Relaxed structures from a DFT study of CH3NC(CH3)NC adsorbed on Rh(111)

They can include metastable forms and reference structures, such as a clean host or a free molecule. Learned potentials proposed many of the starting structures, and made any amorphous part.

A slab (C4H6N2Rh64), relaxed in rev-vdW-DF2 with the first 32 atoms held:
76
Lattice="10.7803 0 0 -5.3901 9.336 0 0 0 25" pbc="T T F"
Rh 0 1.556 6
Rh 2.695 1.556 6
Rh 5.39 1.556 6
Rh 8.085 1.556 6
Rh -1.347 3.89 6
Rh 1.347 3.89 6
Rh 4.043 3.89 6
Rh 6.738 3.89 6
Rh -2.695 6.224 6
Rh 0 6.224 6
Rh 2.695 6.224 6
Rh 5.39 6.224 6
Rh -4.043 8.558 6
Rh -1.348 8.558 6
Rh 1.348 8.558 6
Rh 4.043 8.558 6
Rh 1.347 0.778 8.2
Rh 4.043 0.778 8.2
Rh 6.738 0.778 8.2
Rh 9.433 0.778 8.2
Rh 0 3.112 8.2
Rh 2.695 3.112 8.2
Rh 5.39 3.112 8.2
Rh 8.085 3.112 8.2
Rh -1.347 5.446 8.2
Rh 1.347 5.446 8.2
Rh 4.043 5.446 8.2
Rh 6.738 5.446 8.2
Rh -2.695 7.78 8.2
Rh 0 7.78 8.2
Rh 2.695 7.78 8.2
Rh 5.39 7.78 8.2
Rh -2.699 4.677 10.348
Rh 2.691 4.675 10.347
Rh 2.689 0.001 10.363
Rh 5.386 0.024 10.397
Rh 8.08 -0.001 10.365
Rh 1.347 2.336 10.362
Rh 4.054 2.328 10.384
Rh 6.718 2.325 10.378
Rh 9.423 2.337 10.362
Rh -0.006 4.675 10.361
Rh 5.385 4.672 10.355
Rh -1.354 7.013 10.363
Rh 1.343 7.012 10.364
Rh 4.042 6.994 10.371
Rh 6.727 6.993 10.377
Rh 5.385 9.333 10.365
Rh 8.097 1.546 12.528
Rh -0.011 1.551 12.527
Rh 2.661 1.551 12.529
Rh -1.34 3.896 12.532
Rh 1.325 3.894 12.53
Rh 3.957 3.871 12.54
Rh 6.81 3.86 12.536
Rh -2.669 6.241 12.529
Rh -0.011 6.232 12.528
Rh 2.648 6.244 12.524
Rh -4.063 8.544 12.535
Rh 4.051 8.541 12.537
Rh -1.365 8.565 12.524
Rh 1.354 8.562 12.53
Rh 5.381 1.583 12.735
Rh 5.38 6.208 12.674
C 5.388 4.503 13.803
N 5.354 1.768 14.785
N 5.402 4.128 15.039
H -0.895 9.199 15.029
H 0.871 9.253 15.236
C 5.324 0.463 15.447
C 5.385 2.871 15.534
H 5.187 0.532 16.533
C 5.41 2.812 17.042
H 6.264 2.226 17.411
H 4.491 2.359 17.443
H 5.49 3.834 17.423

A slab (C4H6N2Rh64), relaxed in rev-vdW-DF2 with the first 32 atoms held:
76
Lattice="10.7803 0 0 -5.3901 9.336 0 0 0 25" pbc="T T F"
Rh 0 1.556 6
Rh 2.695 1.556 6
Rh 5.39 1.556 6
Rh 8.085 1.556 6
Rh -1.347 3.89 6
Rh 1.347 3.89 6
Rh 4.043 3.89 6
Rh 6.738 3.89 6
Rh -2.695 6.224 6
Rh 0 6.224 6
Rh 2.695 6.224 6
Rh 5.39 6.224 6
Rh -4.043 8.558 6
Rh -1.348 8.558 6
Rh 1.348 8.558 6
Rh 4.043 8.558 6
Rh 1.347 0.778 8.2
Rh 4.043 0.778 8.2
Rh 6.738 0.778 8.2
Rh 9.433 0.778 8.2
Rh 0 3.112 8.2
Rh 2.695 3.112 8.2
Rh 5.39 3.112 8.2
Rh 8.085 3.112 8.2
Rh -1.347 5.446 8.2
Rh 1.347 5.446 8.2
Rh 4.043 5.446 8.2
Rh 6.738 5.446 8.2
Rh -2.695 7.78 8.2
Rh 0 7.78 8.2
Rh 2.695 7.78 8.2
Rh 5.39 7.78 8.2
Rh 2.696 0.002 10.363
Rh 10.765 0.005 10.359
Rh 1.34 2.336 10.359
Rh 4.044 2.331 10.361
Rh 6.727 2.326 10.357
Rh 9.426 2.326 10.364
Rh -0.005 4.677 10.361
Rh 2.689 4.678 10.363
Rh 5.383 4.671 10.366
Rh 8.08 4.667 10.361
Rh -1.349 7.005 10.356
Rh 1.349 7.024 10.398
Rh 4.027 7.006 10.355
Rh 6.729 7.006 10.358
Rh 0.013 9.333 10.394
Rh 2.675 9.331 10.393
Rh 0.028 1.58 12.524
Rh 2.684 1.566 12.527
Rh 5.345 1.593 12.531
Rh -1.357 3.898 12.532
Rh 1.343 3.894 12.526
Rh 4.034 3.897 12.529
Rh 6.733 3.898 12.53
Rh -2.712 6.223 12.518
Rh -0.015 6.207 12.513
Rh 2.699 6.188 12.531
Rh 5.385 6.225 12.533
Rh -4.046 8.561 12.53
Rh -1.381 8.566 12.517
Rh 8.081 1.62 12.584
Rh 4.101 8.531 12.588
Rh 1.282 8.534 12.839
C 8.274 0.106 13.846
N 0.884 8.333 14.854
H -0.326 6.615 15.011
H -1.213 8.16 14.954
N 8.255 0.113 15.152
C -0.301 7.669 15.355
C 1.787 8.849 15.687
H -0.358 7.681 16.453
C 1.673 8.8 17.182
H 1.635 7.763 17.547
H 0.767 9.315 17.533
H 2.55 9.294 17.611

A slab (C4H6N2Rh64), relaxed in rev-vdW-DF2 with the first 32 atoms held:
76
Lattice="10.7803 0 0 -5.3901 9.336 0 0 0 25" pbc="T T F"
Rh 0 1.556 6
Rh 2.695 1.556 6
Rh 5.39 1.556 6
Rh 8.085 1.556 6
Rh -1.347 3.89 6
Rh 1.347 3.89 6
Rh 4.043 3.89 6
Rh 6.738 3.89 6
Rh -2.695 6.224 6
Rh 0 6.224 6
Rh 2.695 6.224 6
Rh 5.39 6.224 6
Rh -4.043 8.558 6
Rh -1.348 8.558 6
Rh 1.348 8.558 6
Rh 4.043 8.558 6
Rh 1.347 0.778 8.2
Rh 4.043 0.778 8.2
Rh 6.738 0.778 8.2
Rh 9.433 0.778 8.2
Rh 0 3.112 8.2
Rh 2.695 3.112 8.2
Rh 5.39 3.112 8.2
Rh 8.085 3.112 8.2
Rh -1.347 5.446 8.2
Rh 1.347 5.446 8.2
Rh 4.043 5.446 8.2
Rh 6.738 5.446 8.2
Rh -2.695 7.78 8.2
Rh 0 7.78 8.2
Rh 2.695 7.78 8.2
Rh 5.39 7.78 8.2
Rh 9.422 2.325 10.338
Rh 6.719 7.007 10.333
Rh 2.691 0.001 10.363
Rh 5.389 0.006 10.366
Rh 8.073 0.004 10.368
Rh 10.769 0 10.363
Rh 1.34 2.338 10.362
Rh 4.043 2.341 10.36
Rh 6.74 2.363 10.401
Rh -0.007 4.677 10.371
Rh 2.696 4.673 10.366
Rh 5.41 4.664 10.398
Rh 8.081 4.67 10.369
Rh -1.35 6.999 10.373
Rh 1.339 7.002 10.37
Rh 4.035 6.997 10.368
Rh 8.094 1.546 12.524
Rh -0.004 1.555 12.526
Rh 2.691 1.562 12.524
Rh 5.39 1.562 12.524
Rh -1.309 3.84 12.55
Rh 1.379 3.877 12.534
Rh 4.037 3.902 12.529
Rh 2.663 6.228 12.536
Rh 5.376 6.249 12.523
Rh 1.327 8.546 12.533
Rh -4.053 8.571 12.525
Rh -1.354 8.605 12.539
Rh 4.027 8.558 12.533
Rh -2.739 6.293 12.551
Rh 6.75 3.905 12.74
Rh -0.031 6.213 12.692
C -1.52 5.361 13.85
N 6.892 3.997 14.799
H 5.7 2.288 15.102
H 4.817 3.832 15.123
N -1.856 5.184 15.081
C 5.755 3.339 15.441
C 7.831 4.554 15.563
H 5.806 3.352 16.536
C 7.756 4.533 17.071
H 6.846 5.032 17.436
H 7.758 3.505 17.462
H -2.151 5.061 17.464
